Relaxed crystal structures

ZrGeTe4 (Cmc21), relaxed in r2SCAN+D4:
{"group": "Cmc2_1", "cell": {"a": 4.014, "b": 16.373, "c": 11.098}, "sites": [["Zr", "4a", 0, 0.3463, 0.25], ["Ge", "4a", 0, 0.2286, 0.4413], ["Te", "4a", 0, 0.3778, 0.9763], ["Te", "4a", 0, 0.7226, 0.1732], ["Te", "4a", 0, 0.8986, 0.4351], ["Te", "4a", 0, 0.9791, 0.2194]]}

GaGe2Te (P-3m1), relaxed in r2SCAN+D4:
{"group": "P-3m1", "cell": {"a": 4.036, "c": 15.023}, "sites": [["Ge", "2c", 0, 0, 0.0816], ["Ge", "2d", "1/3", "2/3", 0.1349], ["Ga", "2d", "1/3", "2/3", 0.2965], ["Te", "2d", "2/3", "1/3", 0.3808]]}

AlGeTe (R-3m), relaxed in r2SCAN+D4:
{"group": "R-3m", "cell": {"a": 4.057, "c": 35.718}, "sites": [["Al", "6c", 0, 0, 0.2532], ["Ge", "6c", 0, 0, 0.3218], ["Te", "6c", 0, 0, 0.1153]]}

GaGe3Te (R-3m), relaxed in r2SCAN+D4:
{"group": "R-3m", "cell": {"a": 4.018, "c": 55.1}, "sites": [["Ge", "6c", 0, 0, 0.3407], ["Ge", "6c", 0, 0, 0.3855], ["Ge", "6c", 0, 0, 0.2664], ["Ga", "6c", 0, 0, 0.2224], ["Te", "6c", 0, 0, 0.1341]]}

GaGe2Te (R3m), relaxed in r2SCAN+D4:
{"group": "R3m", "cell": {"a": 4.03, "c": 45.191}, "sites": [["Ge", "3a", 0, 0, 0.0273], ["Ge", "3a", 0, 0, 0.9726], ["Ge", "3a", 0, 0, 0.3785], ["Ge", "3a", 0, 0, 0.2881], ["Ga", "3a", 0, 0, 0.4321], ["Ga", "3a", 0, 0, 0.2344], ["Te", "3a", 0, 0, 0.7935], ["Te", "3a", 0, 0, 0.5397]]}
